Relaxed surfaces of NC4Nb5 (I4/m)

Miller indices refer to the conventional cell with roughly a = 7.1 Å, c = 4.5 Å. A slab's termination, or an adsorbate's site, needn't be the most stable one. Unless it was free, the lattice is the bulk crystal's, which may come from another functional.

A (310) slab (20 C, 5 N and 25 Nb atoms), relaxed in r2SCAN:
50
Lattice="4.4603 0 0 2.2302 11.1912 0 0 0 23.8585" pbc="T T F"
C 2.23 0.011 7.384
C 4.46 2.253 7.371
C 4.46 6.693 7.378
C 2.23 8.947 7.407
N 2.231 4.483 7.464
Nb 2.23 2.165 7.595
Nb 4.46 4.477 7.599
Nb 2.23 6.781 7.593
Nb 4.461 8.988 7.588
Nb 2.23 11.179 7.625
C 2.23 2.228 9.674
Nb 4.461 2.286 9.692
Nb 2.23 4.496 9.718
C 4.46 4.488 9.679
C 2.23 6.713 9.694
Nb 4.46 6.72 9.67
Nb 2.23 8.907 9.728
C 4.46 8.962 9.689
N 2.23 11.186 9.705
Nb 4.461 11.177 9.692
Nb 2.23 2.22 11.845
C 2.23 0.005 11.93
C 4.46 2.234 11.929
Nb 4.46 4.424 11.918
C 2.23 4.473 11.925
Nb 2.23 6.715 11.929
N 4.46 6.715 11.929
C 2.23 8.957 11.933
Nb 4.46 9.006 11.94
Nb 4.46 0.018 12.014
Nb 2.23 4.523 14.13
Nb 2.23 8.934 14.14
C 4.46 0.01 14.184
N 2.23 2.243 14.153
Nb 4.46 2.252 14.167
C 4.46 4.467 14.17
C 2.23 6.716 14.164
Nb 4.46 6.709 14.189
C 4.46 8.942 14.18
Nb 4.46 11.143 14.166
Nb 2.23 2.251 16.233
Nb 4.46 0.073 16.264
Nb 4.46 4.441 16.271
Nb 2.23 6.648 16.265
Nb 4.46 8.953 16.26
N 2.23 8.946 16.394
C 4.46 2.227 16.474
C 2.23 4.482 16.451
C 4.46 6.736 16.481
C 4.46 11.176 16.487

A (001) slab (20 C, 5 N and 25 Nb atoms), relaxed in r2SCAN:
50
Lattice="7.0779 0 0 0 7.0779 0 0 0 23.7006" pbc="T T F"
C 2.825 1.411 7.313
C 5.666 2.825 7.313
C 1.411 4.253 7.313
C 4.253 5.666 7.313
N 0 0 7.463
Nb 4.913 0.757 7.515
Nb 0.757 2.165 7.515
Nb 6.321 4.913 7.515
Nb 2.165 6.321 7.515
Nb 3.539 3.539 7.577
Nb 0 0 9.606
C 4.953 0.725 9.61
Nb 2.803 1.363 9.625
C 0.725 2.125 9.61
Nb 5.715 2.803 9.625
N 3.539 3.539 9.634
Nb 1.363 4.275 9.625
C 6.353 4.953 9.61
Nb 4.275 5.715 9.625
C 2.125 6.353 9.61
N 0 0 11.85
Nb 4.909 0.752 11.85
C 2.823 1.411 11.85
Nb 0.752 2.169 11.85
C 5.667 2.823 11.85
Nb 3.539 3.539 11.85
C 1.411 4.255 11.85
Nb 6.326 4.909 11.85
C 4.255 5.667 11.85
Nb 2.169 6.326 11.85
Nb 0 0 14.094
C 4.953 0.725 14.09
Nb 2.803 1.363 14.076
C 0.725 2.125 14.09
Nb 5.715 2.803 14.076
N 3.539 3.539 14.066
Nb 1.363 4.275 14.076
C 6.353 4.953 14.09
Nb 4.275 5.715 14.076
C 2.125 6.353 14.09
Nb 3.539 3.539 16.124
N 0 0 16.238
Nb 4.913 0.757 16.185
Nb 0.757 2.165 16.185
Nb 6.321 4.913 16.185
Nb 2.165 6.321 16.185
C 2.825 1.411 16.388
C 5.666 2.825 16.388
C 1.411 4.253 16.388
C 4.253 5.666 16.388
